Relaxed surfaces of Zr4C2O (C2/m)

Miller indices refer to the conventional cell with roughly a = 12.4 Å, b = 3.3 Å, c = 5.7 Å, beta = 117.4°. A slab's termination, or an adsorbate's site, needn't be the most stable one. Unless it was free, the lattice is the bulk crystal's, which may come from another functional.

A (100) slab (8 C, 4 O and 16 Zr atoms), relaxed in RPBE:
28
Lattice="3.2994 0 0 0 11.4393 0 0 0 26.0269" pbc="T T F"
O 0 11.43 7.81
Zr 1.65 0.855 8.95
Zr 0 3.912 8.976
Zr 1.65 6.692 9.012
Zr 0 9.666 8.993
C 1.65 2.88 10.093
C 1.65 8.611 10.169
C 0 5.761 10.266
C 0 0.023 10.456
Zr 0 1.979 11.516
Zr 1.65 4.768 11.541
Zr 0 7.68 11.554
Zr 1.65 10.468 11.6
O 1.65 2.939 12.978
O 1.65 8.594 13.049
Zr 1.65 1.065 14.427
Zr 0 3.853 14.473
Zr 1.65 6.765 14.486
Zr 0 9.554 14.511
C 0 0.071 15.571
C 0 5.772 15.76
C 1.65 2.922 15.858
C 1.65 8.653 15.934
Zr 0 1.867 17.034
Zr 1.65 4.841 17.015
Zr 0 7.621 17.051
Zr 1.65 10.678 17.076
O 0 0.103 18.217

A (100) slab with N added as an adsorbate (16 C, 1 N, 8 O and 32 Zr atoms), relaxed in RPBE with the first 38 atoms held:
57
Lattice="6.5988 0 0 0 11.4393 0 0 0 26.0269" pbc="T T F"
O 0 11.43 6.56
O 3.299 11.43 6.56
Zr 1.65 0.855 7.7
Zr 4.949 0.855 7.7
Zr 0 3.912 7.726
Zr 3.299 3.912 7.726
Zr 0 9.666 7.743
Zr 3.299 9.666 7.743
Zr 1.65 6.692 7.762
Zr 4.949 6.692 7.762
C 1.65 2.88 8.843
C 4.949 2.88 8.843
C 1.65 8.611 8.919
C 4.949 8.611 8.919
C 0 5.761 9.016
C 3.299 5.761 9.016
C 0 0.023 9.206
C 3.299 0.023 9.206
Zr 0 1.979 10.266
Zr 3.299 1.979 10.266
Zr 1.65 4.768 10.291
Zr 4.949 4.768 10.291
Zr 0 7.68 10.304
Zr 3.299 7.68 10.304
Zr 1.65 10.468 10.35
Zr 4.949 10.468 10.35
O 1.65 2.939 11.728
O 4.949 2.939 11.728
O 1.65 8.594 11.799
O 4.949 8.594 11.799
Zr 1.65 1.065 13.177
Zr 4.949 1.065 13.177
Zr 0 3.853 13.223
Zr 3.299 3.853 13.223
Zr 1.65 6.765 13.236
Zr 4.949 6.765 13.236
Zr 0 9.554 13.261
Zr 3.299 9.554 13.261
C 0.005 0.06 14.502
C 3.295 0.06 14.502
C 3.303 5.767 14.515
C 6.595 5.767 14.515
C 1.65 2.923 14.578
C 4.949 2.954 14.587
C 1.65 8.644 14.604
C 4.949 8.64 14.613
Zr 4.949 4.848 15.745
Zr 0.086 1.881 15.834
Zr 3.213 1.881 15.834
Zr 1.65 4.885 15.752
Zr 0.025 7.773 15.869
Zr 3.275 7.773 15.869
Zr 4.949 10.46 15.871
Zr 1.65 10.597 16.025
N 1.65 1.065 16.942
O 3.325 9.535 16.974
O 6.573 9.535 16.974

A (31-1) slab (20 C, 10 O and 40 Zr atoms), relaxed in r2SCAN:
70
Lattice="7.8615 0 0 0.2834 10.2924 0 0 0 27.5747" pbc="T T F"
O 0.455 10.096 8.084
Zr 7.785 6.256 8.623
Zr 2.045 8.919 8.629
C 4.24 9.23 8.609
Zr 3.715 1.175 8.667
Zr 5.805 3.821 8.669
C 0.17 4.054 8.667
C 2.128 6.69 8.677
C 5.846 1.638 8.765
Zr 0.298 1.793 9.038
Zr 2.36 4.419 8.972
Zr 4.438 6.982 9.045
Zr 6.455 9.635 8.951
O 2.04 0.469 10.038
O 6.129 5.646 10.006
Zr 1.923 6.8 11.039
Zr 5.697 1.678 11.082
Zr 7.795 4.294 11.074
Zr 4.014 9.446 11.068
C 2.252 4.495 11.224
C 6.338 9.662 11.214
C 0.11 2.027 11.309
C 4.187 7.179 11.292
Zr 2.4 2.253 11.518
Zr 4.464 4.884 11.453
Zr 6.488 7.412 11.497
Zr 0.678 10.041 11.518
O 0.329 6.086 12.542
O 4.113 0.924 12.565
Zr 2.016 4.737 13.52
Zr 4.017 7.254 13.542
Zr 6.078 9.883 13.531
Zr 7.795 2.123 13.572
C 4.304 4.974 13.743
C 2.157 2.5 13.832
C 6.233 7.64 13.818
C 0.512 10.126 13.757
Zr 2.444 0.22 14.033
Zr 6.528 5.351 14.003
Zr 0.667 7.883 14.044
Zr 4.446 2.737 14.055
O 6.133 1.388 15.033
O 2.349 6.55 15.01
Zr 7.835 0.062 16.078
Zr 1.997 2.59 16.122
Zr 4.062 5.221 16.057
Zr 6.067 7.725 16.056
C 2.274 0.295 16.283
C 6.351 5.446 16.265
C 4.21 2.979 16.351
C 0.407 8.104 16.361
Zr 4.539 0.673 16.536
Zr 6.528 3.179 16.501
Zr 0.765 5.796 16.493
Zr 2.731 8.32 16.507
O 4.421 7.005 17.537
O 0.332 1.828 17.569
Zr 2.023 0.492 18.53
Zr 6.164 5.681 18.536
Zr 4.101 3.054 18.603
Zr 0.29 8.131 18.624
C 0.615 5.836 18.81
C 4.333 0.784 18.898
C 6.292 3.419 18.908
Zr 0.656 3.653 18.905
Zr 2.746 6.299 18.908
Zr 4.7 8.847 18.946
Zr 6.538 1.218 18.952
C 2.505 8.536 18.965
O 6.289 7.67 19.491

A (100) slab (6 C, 3 O and 12 Zr atoms), relaxed in r2SCAN with the first 7 atoms held:
21
Lattice="3.2779 0 0 0 5.6854 0 0 0 29.945" pbc="T T F"
Zr 1.639 1.059 12.96
Zr 0 3.823 12.971
C 0 0.063 14.174
C 1.639 2.918 14.337
Zr 1.639 4.844 15.54
Zr 0 1.923 15.551
O 0 0.093 16.985
Zr 0 3.835 7.537
Zr 1.639 0.937 7.569
C 1.639 2.854 8.698
C 0 0.024 8.814
Zr 0 1.941 10.108
Zr 1.639 4.721 10.098
O 1.639 2.907 11.517
Zr 0 3.909 18.39
Zr 1.639 0.995 18.462
C 1.639 2.926 19.539
C 0 0.08 19.861
Zr 1.639 4.7 20.978
Zr 0 2.076 21.055
O 1.639 2.961 22.154

A (001) slab (12 C, 6 O and 24 Zr atoms), relaxed in r2SCAN:
42
Lattice="3.2779 0 0 0 12.2684 0 0 0 30.1808" pbc="T T F"
O 0 0.238 8.202
Zr 0 2.226 8.618
Zr 1.639 8.25 8.595
C 1.639 3.7 8.726
C 0 9.669 8.741
Zr 1.639 11.313 8.953
Zr 0 5.273 9.063
Zr 1.639 3.421 11.116
Zr 0 9.528 11.081
C 1.639 11.237 11.186
C 0 5.094 11.272
Zr 1.639 6.636 11.548
Zr 0 0.491 11.569
O 0 2.613 12.601
O 1.639 8.752 12.591
Zr 0 4.725 13.533
Zr 1.639 10.849 13.507
C 0 0.116 13.852
C 1.639 6.251 13.868
Zr 1.639 1.734 14.058
Zr 0 7.865 14.053
Zr 1.639 6.044 16.128
Zr 0 12.176 16.123
C 1.639 1.526 16.329
C 0 7.659 16.312
Zr 1.639 9.185 16.648
Zr 0 3.061 16.674
O 0 5.158 17.59
O 1.639 11.297 17.58
Zr 1.639 1.15 18.612
Zr 0 7.274 18.633
C 1.639 8.816 18.909
C 0 2.673 18.995
Zr 1.639 4.382 19.1
Zr 0 10.489 19.065
Zr 1.639 8.637 21.117
Zr 0 2.596 21.228
C 1.639 4.241 21.44
C 0 10.21 21.455
Zr 0 5.66 21.586
Zr 1.639 11.684 21.563
O 1.639 1.403 21.979

A (11-1) slab (8 C, 4 O and 16 Zr atoms), relaxed in r2SCAN:
28
Lattice="6.3494 0 0 -2.9992 5.6431 0 0 0 25.4376" pbc="T T F"
Zr 1.987 0.617 7.721
Zr 3.743 3.579 7.746
C 3.884 1.504 8.386
C -0.621 4.201 8.389
O -0.009 0.036 8.487
Zr 1.29 5.04 9.332
Zr -0.437 2.143 9.402
Zr 2.828 2.061 10.362
Zr -1.784 4.935 10.4
O 0.838 1.411 11.334
C 4.786 2.865 11.301
C 0.245 5.59 11.293
Zr 5.132 0.777 12.201
Zr 0.434 3.547 12.24
Zr 2.104 0.658 13.198
Zr 3.755 3.428 13.236
C 4.101 1.34 14.137
O 1.701 2.794 14.104
C -0.706 4.258 14.145
Zr 1.323 4.914 15.038
Zr -0.289 2.144 15.075
Zr 2.975 2.062 16.035
Zr -1.751 4.808 16.105
C 3.16 0.004 17.049
O 2.548 4.169 16.951
C -1.345 2.701 17.052
Zr 5.145 0.626 17.692
Zr 0.551 3.588 17.717

A (100) slab (12 C, 6 O and 24 Zr atoms), relaxed in r2SCAN:
42
Lattice="3.2779 0 0 0 11.3708 0 0 0 31.379" pbc="T T F"
O 0 0.014 7.816
Zr 1.639 0.861 8.938
Zr 0 3.893 8.958
Zr 1.639 6.655 8.982
Zr 0 9.622 8.967
C 1.639 2.863 10.074
C 1.639 8.567 10.122
C 0 5.734 10.228
C 0 0.036 10.433
Zr 0 1.971 11.507
Zr 1.639 4.744 11.513
Zr 0 7.644 11.516
Zr 1.639 10.413 11.569
O 1.639 2.918 12.936
O 1.639 8.564 12.965
Zr 1.639 1.063 14.389
Zr 0 3.823 14.404
Zr 1.639 6.74 14.395
Zr 0 9.499 14.416
C 0 0.068 15.6
C 0 5.746 15.613
C 1.639 2.921 15.766
C 1.639 8.599 15.779
Zr 0 1.927 16.984
Zr 1.639 4.844 16.975
Zr 0 7.603 16.99
Zr 1.639 10.538 16.963
O 0 0.103 18.414
O 0 5.749 18.443
Zr 0 9.625 19.81
Zr 1.639 1.023 19.863
Zr 0 3.923 19.866
Zr 1.639 6.696 19.872
C 1.639 8.631 20.946
C 1.639 2.933 21.151
C 0 0.1 21.257
C 0 5.803 21.305
Zr 0 2.012 22.397
Zr 1.639 4.774 22.421
Zr 0 7.806 22.442
Zr 1.639 10.416 22.412
O 1.639 8.653 23.563

A (31-1) slab (10 C, 5 O and 20 Zr atoms), relaxed in r2SCAN with the first 14 atoms held:
35
Lattice="6.3906 0 0 -1.7295 6.3307 0 0 0 26.5752" pbc="T T F"
Zr 2.918 2.504 11.014
Zr 2.079 5.606 11.054
C 4.097 4.487 11.237
C 4.816 1.293 11.308
Zr 0.443 0.174 11.491
Zr -0.396 3.277 11.53
O 1.681 3.854 12.53
Zr 3.759 4.431 13.529
Zr 4.649 1.202 13.569
C 0.276 0.083 13.752
C -0.734 3.22 13.823
Zr 1.284 2.101 14.005
Zr 0.444 5.204 14.045
O 2.522 5.781 15.045
O 0.255 0.036 8.051
Zr 2.133 0.604 8.627
C 3.223 2.556 8.596
Zr 1.311 3.672 8.651
C 2.184 5.666 8.727
Zr 4.232 4.575 8.94
Zr 5.147 1.332 9.009
O 0.836 1.943 10.037
Zr 6.333 0.031 16.06
Zr 5.497 3.145 16.105
C 1.117 2.014 16.259
C 0.111 5.153 16.342
Zr 3.05 0.816 16.502
Zr 2.167 4.051 16.514
O 5.124 1.363 17.583
Zr 0.809 1.944 18.515
Zr 0.001 5.107 18.586
C 2.723 0.761 18.913
Zr 3.805 2.695 18.919
C 1.96 3.944 18.856
Zr 2.939 5.96 18.955

A (201) slab (8 C, 4 O and 16 Zr atoms), relaxed in r2SCAN:
28
Lattice="3.2779 0 0 1.6389 10.0871 0 0 0 26.9437" pbc="T T F"
Zr 1.639 4.634 7.616
C 3.278 3.148 8.116
Zr 1.639 1.714 8.74
O 3.278 9.662 8.967
Zr 3.278 7.287 9.076
C 1.639 5.758 9.499
Zr 3.278 4.215 10.258
Zr 1.639 9.56 10.57
C 3.278 8.05 11.231
Zr 1.639 6.561 11.692
O 1.639 4.268 11.942
Zr 1.639 1.945 12.139
C 3.278 0.451 12.629
Zr 3.278 9.022 13.271
Zr 3.278 4.269 13.673
C 1.639 2.752 14.315
Zr 3.278 1.259 14.805
O 1.639 9.022 15.002
Zr 1.639 6.729 15.252
C 3.278 5.24 15.713
Zr 1.639 3.731 16.373
Zr 3.278 9.076 16.686
C 1.639 7.532 17.445
Zr 3.278 6.004 17.868
O 3.278 3.628 17.977
Zr 3.278 1.489 18.203
C 1.639 0.055 18.828
Zr 1.639 8.656 19.327

A (001) slab (6 C, 3 O and 12 Zr atoms), relaxed in r2SCAN with the first 7 atoms held:
21
Lattice="3.2779 0 0 1.6389 6.1342 0 0 0 29.2054" pbc="T T F"
O 3.278 2.592 12.56
Zr 3.278 4.703 13.536
C 3.278 0.103 13.868
Zr 1.639 1.731 14.051
Zr 1.639 6.044 16.13
C 1.639 1.539 16.313
Zr 3.278 3.073 16.645
O 3.278 0.201 8.102
Zr 3.278 2.148 8.626
C 1.639 3.571 8.733
Zr 3.278 5.203 8.948
Zr 1.639 3.392 11.094
C 3.278 5.081 11.2
Zr 3.278 0.47 11.582
O 3.278 5.183 17.589
Zr 1.639 1.164 18.637
C 3.278 2.697 18.917
Zr 1.639 4.38 19.069
Zr 3.278 2.586 21.131
C 1.639 4.162 21.43
Zr 3.278 5.63 21.582

A (10-1) slab (8 C, 4 O and 16 Zr atoms), relaxed in r2SCAN:
28
Lattice="3.2779 0 0 0 10.9197 0 0 0 25.5281" pbc="T T F"
Zr 0 1.322 7.733
Zr 0 6.845 7.813
C 1.639 2.526 8.417
O 1.639 5.396 8.468
C 1.639 8.223 8.468
Zr 0 3.964 9.322
Zr 0 9.461 9.48
Zr 1.639 6.827 10.383
Zr 1.639 1.364 10.45
C 0 2.79 11.322
C 0 8.094 11.353
O 0 10.899 11.409
Zr 1.639 9.448 12.247
Zr 1.639 4.001 12.288
Zr 0 1.435 13.24
Zr 0 6.908 13.281
O 1.639 5.456 14.119
C 1.639 2.646 14.207
C 1.639 8.261 14.176
Zr 0 4.072 15.078
Zr 0 9.528 15.145
Zr 1.639 6.895 16.048
Zr 1.639 1.472 16.206
O 0 0.04 17.06
C 0 2.91 17.112
C 0 8.132 17.06
Zr 1.639 9.51 17.715
Zr 1.639 4.114 17.796

A (80-1) slab (14 C, 7 O and 28 Zr atoms), relaxed in r2SCAN with the first 21 atoms held:
49
Lattice="3.2779 0 0 1.6389 20.679 0 0 0 26.6432" pbc="T T F"
Zr 3.278 8.022 11.284
C 1.639 12.994 11.34
Zr 3.278 17.838 11.273
O 1.639 1.256 11.638
C 3.278 10.197 11.936
Zr 1.639 5.353 12.003
Zr 1.639 15.168 11.991
Zr 3.278 2.539 12.785
C 1.639 7.51 12.841
Zr 3.278 12.354 12.774
O 3.278 16.451 13.139
C 3.278 4.713 13.437
Zr 1.639 9.684 13.492
Zr 3.278 20.548 13.504
C 1.639 2.026 14.342
Zr 3.278 6.871 14.275
Zr 1.639 17.734 14.287
O 3.278 10.967 14.64
C 1.639 19.908 14.938
Zr 1.639 4.201 14.994
Zr 3.278 15.064 15.005
Zr 3.278 1.43 7.688
Zr 3.278 19.105 8.331
C 3.278 3.395 8.594
C 1.639 0.605 8.895
Zr 1.639 16.352 9.018
Zr 3.278 5.441 9.328
C 1.639 18.502 9.748
Zr 3.278 13.534 9.839
Zr 1.639 2.772 9.918
O 1.639 6.868 10.019
C 3.278 15.691 10.399
Zr 3.278 0.005 10.501
Zr 1.639 10.874 10.55
Zr 3.278 1.325 15.78
Zr 1.639 12.225 15.818
C 3.278 17.229 15.919
O 3.278 5.384 16.258
Zr 3.278 9.456 16.372
C 1.639 14.373 16.355
Zr 3.278 19.469 16.56
Zr 1.639 6.797 16.943
Zr 1.639 16.465 17.285
C 3.278 11.645 17.432
O 1.639 20.674 17.385
C 1.639 8.838 17.694
Zr 3.278 13.91 18.022
Zr 1.639 10.788 18.612
O 1.639 15.046 18.862

A (101) slab (12 C, 6 O and 24 Zr atoms), relaxed in r2SCAN:
42
Lattice="3.2779 0 0 0 15.6982 0 0 0 25.4643" pbc="T T F"
Zr 0 9.428 7.594
C 1.639 0.282 7.679
Zr 0 1.859 7.663
C 1.639 7.854 7.758
O 0 4.18 7.899
Zr 0 6.327 8.094
Zr 0 14.486 8.118
Zr 1.639 3.766 9.501
Zr 1.639 11.636 9.533
C 0 10.073 9.683
O 1.639 13.919 9.694
C 0 2.174 9.863
Zr 1.639 0.574 10.068
Zr 1.639 8.433 10.094
Zr 0 13.657 11.447
Zr 0 5.864 11.49
C 1.639 4.312 11.692
O 0 8.165 11.745
C 1.639 12.045 11.802
Zr 0 2.698 12.038
Zr 0 10.466 11.992
Zr 1.639 7.834 13.426
Zr 1.639 0.066 13.473
O 1.639 2.367 13.72
C 0 14.185 13.662
C 0 6.22 13.772
Zr 1.639 4.668 13.974
Zr 1.639 12.573 14.017
Zr 0 2.099 15.371
Zr 0 9.958 15.396
C 1.639 8.358 15.601
C 1.639 0.459 15.782
O 0 12.311 15.77
Zr 0 14.594 15.932
Zr 0 6.766 15.963
Zr 1.639 11.745 17.347
Zr 1.639 4.205 17.37
O 1.639 6.351 17.565
C 0 2.678 17.706
Zr 1.639 8.673 17.801
C 0 10.25 17.785
Zr 1.639 1.104 17.87

A (60-1) slab (24 C, 12 O and 48 Zr atoms), relaxed in r2SCAN:
84
Lattice="3.2779 0 0 0 30.5385 0 0 0 27.2757" pbc="T T F"
Zr 0 0.443 7.661
Zr 1.639 15.681 7.662
O 1.639 11.471 7.853
C 0 2.465 8.376
C 1.639 17.704 8.363
Zr 1.639 28.094 8.544
Zr 0 12.681 8.583
Zr 1.639 19.807 8.839
Zr 0 4.56 8.858
C 0 14.978 8.941
C 1.639 30.296 8.958
O 1.639 6.018 9.41
O 0 21.286 9.375
Zr 0 25.416 9.482
Zr 1.639 10.215 9.551
Zr 1.639 1.977 9.776
Zr 0 17.237 9.762
C 0 27.605 10.013
C 1.639 12.384 10.293
Zr 0 7.331 10.532
Zr 1.639 22.565 10.502
Zr 1.639 14.567 10.612
Zr 0 29.836 10.615
C 1.639 24.836 10.884
C 0 9.602 10.991
Zr 1.639 4.748 11.531
Zr 0 19.999 11.515
Zr 1.639 27.109 11.581
O 1.639 0.63 11.651
Zr 0 11.854 11.718
O 0 15.895 11.656
C 1.639 7 12.125
C 0 22.251 12.091
Zr 0 24.506 12.526
Zr 0 2.038 12.644
Zr 1.639 9.234 12.602
Zr 1.639 17.301 12.65
C 0 4.276 13.046
C 1.639 19.539 13.04
Zr 0 6.517 13.633
Zr 1.639 21.789 13.599
O 1.639 25.91 13.556
Zr 1.639 29.99 13.643
O 0 10.598 13.72
Zr 0 14.719 13.677
C 1.639 1.693 14.23
C 0 16.968 14.235
Zr 1.639 3.931 14.632
Zr 0 19.206 14.626
Zr 1.639 12.001 14.75
Zr 0 27.273 14.674
C 1.639 14.257 15.184
C 0 29.508 15.15
O 0 5.339 15.625
O 1.639 20.613 15.619
Zr 1.639 24.654 15.558
Zr 0 1.221 15.744
Zr 0 9.399 15.695
Zr 1.639 16.509 15.761
C 1.639 26.905 16.285
C 0 11.671 16.392
Zr 1.639 6.672 16.661
Zr 0 21.94 16.663
Zr 1.639 29.177 16.743
Zr 0 13.942 16.773
C 0 24.124 16.983
C 1.639 8.902 17.262
Zr 0 3.992 17.5
Zr 1.639 19.27 17.514
Zr 0 26.293 17.725
Zr 1.639 11.091 17.794
O 1.639 15.221 17.901
O 0 30.49 17.866
C 0 6.211 18.318
C 1.639 21.53 18.335
Zr 1.639 1.409 18.418
Zr 0 16.7 18.437
Zr 0 8.414 18.732
Zr 1.639 23.827 18.693
C 1.639 3.504 18.9
C 0 18.803 18.913
O 0 25.036 19.423
Zr 1.639 5.526 19.614
Zr 0 20.826 19.614

A (60-1) slab (12 C, 6 O and 24 Zr atoms), relaxed in r2SCAN with the first 17 atoms held:
42
Lattice="3.2779 0 0 1.6389 15.2692 0 0 0 27.2757" pbc="T T F"
O 1.639 0.659 11.605
Zr 1.639 4.772 11.566
Zr 3.278 11.816 11.644
C 1.639 7.002 12.187
Zr 3.278 2.049 12.621
Zr 1.639 9.23 12.622
C 3.278 4.277 13.055
O 3.278 10.619 13.638
Zr 3.278 14.732 13.599
Zr 3.278 6.506 13.677
C 1.639 1.692 14.22
Zr 1.639 3.92 14.655
Zr 1.639 12.009 14.654
C 1.639 14.236 15.088
Zr 3.278 9.422 15.632
Zr 3.278 1.197 15.71
O 3.278 5.31 15.671
Zr 3.278 0.422 7.633
O 1.639 11.43 7.812
C 3.278 2.451 8.351
Zr 3.278 12.657 8.532
Zr 3.278 4.549 8.891
C 3.278 14.967 8.899
O 1.639 6.022 9.448
Zr 1.639 10.182 9.518
Zr 1.639 1.972 9.734
C 1.639 12.367 10.231
Zr 3.278 7.319 10.57
Zr 1.639 14.552 10.566
C 3.278 9.571 10.964
C 3.278 11.675 16.308
Zr 1.639 6.672 16.669
Zr 3.278 13.928 16.693
C 1.639 8.917 17.216
Zr 3.278 3.983 17.525
Zr 1.639 11.107 17.721
O 1.639 15.185 17.827
C 3.278 6.231 18.331
Zr 1.639 1.401 18.399
Zr 3.278 8.448 18.691
C 1.639 3.498 18.916
Zr 1.639 5.536 19.619

A (510) slab (24 C, 12 O and 48 Zr atoms), relaxed in r2SCAN:
84
Lattice="5.6854 0 0 0.0925 19.6938 0 0 0 25.9047" pbc="T T F"
O 5.625 0.414 7.654
Zr 3.817 12.3 7.857
Zr 0.897 2.306 7.958
C 3.082 14.313 8.145
C 0.172 4.426 8.159
Zr 4.674 6.212 8.24
Zr 1.876 16.1 8.277
Zr 3.89 0.907 8.736
Zr 0.94 10.751 8.678
C 2.832 2.864 8.838
C 5.681 12.736 8.801
O 2.902 7.036 9.249
O 0.106 16.925 9.244
Zr 1.976 4.962 9.27
Zr 4.868 14.866 9.277
Zr 3.799 9.233 9.584
C 2.862 11.388 9.65
Zr 0.985 19.184 9.555
C 5.692 1.657 9.942
Zr 1.879 13.521 9.933
Zr 4.707 3.695 9.989
Zr 1.037 7.875 10.441
C 5.719 9.94 10.517
Zr 3.923 17.762 10.465
C 2.842 0.103 10.591
Zr 1.925 2.214 10.934
Zr 4.765 12.049 10.863
O 0.098 14.164 11.225
O 2.909 4.331 11.26
Zr 3.833 6.514 11.41
Zr 1.037 16.386 11.408
C 2.904 8.658 11.574
C 0.118 18.515 11.607
Zr 1.906 10.708 11.669
Zr 4.72 0.865 11.772
Zr 1.058 5.17 12.387
C 0.065 7.215 12.394
Zr 3.939 15.028 12.364
C 2.953 17.071 12.409
Zr 4.831 9.341 12.595
Zr 2.035 19.187 12.634
O 0.089 11.508 12.897
O 2.892 1.665 13.008
Zr 3.836 3.832 13.31
Zr 1.039 13.68 13.271
C 2.916 5.958 13.511
Zr 1.924 8.004 13.518
C 0.121 15.796 13.495
Zr 4.82 17.839 13.541
Zr 3.946 12.308 14.133
Zr 1.076 2.465 14.235
C 0.078 4.515 14.331
C 2.956 14.352 14.298
Zr 4.834 6.659 14.494
Zr 2.037 16.481 14.497
O 0.072 8.842 14.645
O 2.976 18.703 14.68
Zr 3.902 1.125 15.042
Zr 1.056 10.96 14.971
C 0.14 13.07 15.314
C 2.948 3.233 15.387
Zr 4.836 15.105 15.44
Zr 1.945 5.298 15.464
Zr 3.96 9.478 15.915
C 2.975 11.517 15.963
Zr 1.195 19.346 15.972
C 0.119 1.785 16.255
Zr 4.868 3.941 16.321
Zr 2.089 13.683 16.35
Zr 1.005 8.212 16.634
Zr 3.891 18.001 16.628
O 0.08 6.137 16.656
O 2.968 15.942 16.661
C 2.986 0.437 17.103
C 0.149 10.31 17.067
Zr 2.042 2.422 17.227
Zr 4.777 12.266 17.169
Zr 1.198 16.767 17.628
Zr 3.993 6.962 17.664
C 2.81 8.748 17.745
C 5.678 18.554 17.759
Zr 2.085 10.867 17.947
Zr 4.85 0.873 18.048
O 3.042 12.759 18.251

A (021) slab (14 C, 7 O and 28 Zr atoms), relaxed in r2SCAN:
49
Lattice="6.3906 0 0 0.4097 10.2112 0 0 0 26.555" pbc="T T F"
Zr 4.969 4.989 7.74
C 0.391 4.048 8.306
Zr 3.347 7.575 8.46
O 2.872 5.458 8.613
Zr 2.367 3.33 8.822
C 5.315 6.776 8.95
Zr 1.165 0.145 9.287
Zr 0.845 5.775 9.726
C 3.477 9.366 9.704
Zr 5.84 2.852 9.872
O 5.554 0.577 10.224
C 1.599 1.923 10.447
Zr 5.525 8.514 10.427
Zr 4.135 5.562 10.681
Zr 3.483 0.872 11.227
C 6.08 4.562 11.33
Zr 2.472 8.197 11.411
O 2.109 5.94 11.791
Zr 1.733 3.648 11.96
C 4.538 7.327 12.113
Zr 0.388 0.76 12.202
Zr 6.43 6.289 12.805
C 2.694 9.95 12.869
Zr 5.116 3.389 13.014
O 4.709 1.12 13.277
Zr 4.713 9.062 13.541
C 0.744 2.501 13.686
Zr 3.399 6.162 13.75
Zr 2.64 1.479 14.353
C 5.29 5.123 14.442
Zr 1.704 8.802 14.595
O 1.329 6.51 14.764
Zr 0.965 4.254 15.144
C 3.748 7.888 15.225
Zr 5.936 1.367 15.328
Zr 5.693 6.889 15.874
C 1.429 0.316 16.108
Zr 4.304 3.937 16.128
O 3.865 1.662 16.331
Zr 3.989 9.599 16.683
Zr 2.592 6.676 16.829
C 6.351 3.085 16.851
Zr 1.863 2.095 17.268
C 4.513 5.675 17.605
Zr 1.071 9.12 17.733
O 0.566 6.993 17.942
Zr 6.482 4.876 18.095
C 3.047 8.402 18.249
Zr 4.86 7.462 18.815

A (011) slab (16 C, 8 O and 32 Zr atoms), relaxed in r2SCAN:
56
Lattice="6.5627 0 0 1.7174 11.271 0 0 0 25.9578" pbc="T T F"
Zr 3.404 4.499 7.8
Zr 6.532 4.487 7.776
C 1.686 8.615 7.811
O 4.998 6.127 7.988
C 1.694 3.488 8.73
Zr 3.37 7.626 8.673
C 4.955 3.343 8.786
Zr 6.61 7.603 8.761
Zr 1.724 10.303 9.077
Zr 4.902 10.341 9.122
O 1.685 0.669 9.551
Zr 6.659 2.343 9.977
Zr 3.272 2.36 10.042
C 6.612 9.406 10.202
Zr 1.63 5.159 10.343
C 3.311 9.249 10.258
Zr 4.982 5.139 10.398
O 6.621 6.724 10.992
Zr 1.66 8.334 11.527
Zr 4.989 8.296 11.46
C 6.576 3.976 11.599
C 3.315 4.141 11.566
Zr 3.366 11.059 11.742
Zr 6.558 11.064 11.748
O 3.287 1.414 12.281
Zr 1.689 3.038 12.775
Zr 4.908 3.053 12.819
C 4.968 9.95 12.998
C 1.694 10.124 12.96
Zr 6.599 5.75 13.139
Zr 3.256 5.764 13.183
O 1.658 7.389 13.677
Zr 3.297 9.015 14.216
Zr 6.667 9.01 14.21
Zr 3.285 0.468 14.431
C 1.63 4.662 14.392
C 4.931 4.827 14.359
Zr 6.518 0.507 14.498
O 4.887 2.079 14.966
Zr 3.315 3.644 15.615
Zr 6.526 3.663 15.56
C 3.351 10.825 15.7
C 6.613 10.668 15.756
Zr 1.673 6.443 15.916
Zr 4.848 6.46 15.981
O 3.26 8.133 16.407
Zr 1.76 9.732 16.836
Zr 4.938 9.771 16.88
Zr 4.898 1.199 17.197
C 3.251 5.314 17.228
C 6.552 5.46 17.171
Zr 1.575 1.177 17.285
O 6.51 2.676 17.969
C 3.259 0.188 18.146
Zr 1.541 4.304 18.158
Zr 4.976 4.316 18.182
